Relaxed structures: Li2TeI6

In a sheet of Li2TeI6, one Te atom in 7 was replaced by Se or Sb. All runs used one cell of 63 atoms, in which the atoms and the in-plane lattice relaxed.

Se substituting for Te in a sheet of Li2TeI6, 1 in 7, relaxed in PBEsol:
63
Lattice="-14.3708 -12.4455 0 17.9635 -6.2227 0 0 0 16.4657" pbc="T T F"
I -2.361 -16.598 6.539
I -5.988 -14.527 6.543
I 1.197 -14.525 6.533
I 4.783 -12.47 6.536
I -9.585 -12.443 6.533
I -2.401 -12.442 6.549
I -5.982 -10.368 6.549
I 1.204 -10.368 6.543
I 8.388 -10.377 6.528
I -9.601 -8.324 6.539
I -2.395 -8.304 6.549
I 4.782 -8.298 6.528
I 12.001 -8.291 6.536
I -5.994 -6.219 6.543
I 1.184 -6.191 6.539
I 8.386 -6.215 6.528
I -2.391 -4.146 6.533
I 4.773 -4.13 6.536
I 4.742 -16.692 6.606
I 15.678 -6.215 6.606
I 1.136 -1.983 6.606
Li 0.035 -16.611 8.239
Li 3.595 -14.558 8.226
Li -3.584 -14.523 8.234
Te 0.006 -12.45 8.237
Te 7.184 -12.453 8.229
Te -7.192 -12.448 8.237
Li -10.81 -10.393 8.239
Li 3.594 -10.38 8.232
Li 10.785 -10.366 8.232
Li -7.193 -8.303 8.234
Li -0.001 -8.288 8.234
Li 7.185 -8.297 8.213
Li 14.403 -8.276 8.226
Te -3.591 -6.215 8.237
Te 3.587 -6.218 8.229
Te 10.785 -6.22 8.229
Li -0.002 -4.11 8.239
Li 7.177 -4.145 8.232
Li 3.558 -2.057 8.226
Se 0 0 8.233
Li -3.593 -10.371 8.253
I 2.456 -16.685 9.86
I -1.18 -14.538 9.93
I 5.983 -14.522 9.933
I -12.085 -12.453 9.86
I -4.793 -12.453 9.937
I 2.409 -12.477 9.926
I 9.587 -12.45 9.923
I -8.408 -10.377 9.93
I -1.19 -10.37 9.937
I 5.988 -10.365 9.916
I 13.194 -10.344 9.926
I -4.795 -8.291 9.937
I 2.388 -8.3 9.923
I 9.575 -8.3 9.916
I -1.19 -6.198 9.93
I 5.994 -6.226 9.916
I 13.177 -6.225 9.933
I 2.395 -4.144 9.933
I 9.581 -4.141 9.923
I 5.954 -2.07 9.926
I -1.15 -1.976 9.86

Sb substituting for Te in a sheet of Li2TeI6, 1 in 7, spin-polarized, relaxed in PBEsol:
63
Lattice="-14.3966 -12.4678 0 17.9957 -6.2339 0 0 0 16.4657" pbc="T T F"
I 4.802 -16.636 6.544
I -6.004 -14.556 6.534
I 1.203 -14.553 6.532
I 8.386 -14.551 6.542
I -9.606 -12.466 6.532
I -2.4 -12.468 6.527
I 4.797 -12.467 6.549
I -5.999 -10.389 6.527
I 1.211 -10.39 6.534
I -2.399 -8.312 6.527
I 11.997 -8.314 6.549
I -6.005 -6.224 6.534
I 1.201 -6.221 6.542
I 15.605 -6.225 6.544
I 4.8 -4.155 6.549
I 12.008 -4.164 6.542
I -2.394 -4.15 6.532
I 1.188 -2.075 6.544
I 8.4 -10.388 6.553
I 4.799 -8.315 6.553
I 8.395 -6.233 6.553
Li 0.012 -16.628 8.237
Li 3.601 -14.558 8.229
Li -3.598 -14.547 8.222
Te -7.201 -12.468 8.222
Te 0.002 -12.47 8.222
Te 7.197 -12.47 8.243
Li -10.807 -10.398 8.237
Li -3.599 -10.39 8.218
Li 3.599 -10.391 8.244
Li 10.799 -10.389 8.244
Li -7.2 -8.312 8.222
Li 0.001 -8.31 8.222
Li 7.198 -8.312 8.248
Li 14.406 -8.304 8.229
Te -3.598 -6.231 8.222
Te 3.598 -6.232 8.243
Te 10.8 -6.234 8.243
Li 7.197 -4.155 8.244
Li -0.002 -4.144 8.237
Li 3.588 -2.074 8.229
Sb 0 0 8.233
I 2.411 -16.627 9.922
I 5.993 -14.552 9.933
I -8.409 -14.538 9.924
I -1.201 -14.546 9.917
I -12.006 -12.476 9.922
I -4.796 -12.469 9.912
I 2.398 -12.481 9.924
I 9.604 -12.478 9.931
I -8.398 -10.388 9.917
I -1.2 -10.387 9.912
I 5.998 -10.389 9.938
I -4.801 -8.314 9.912
I 2.388 -8.312 9.931
I 9.598 -8.313 9.938
I -1.198 -6.235 9.917
I 5.999 -6.233 9.938
I 13.205 -6.235 9.933
I -4.787 -4.151 9.924
I 2.397 -4.148 9.933
I 9.603 -4.146 9.931
I -1.203 -2.066 9.922
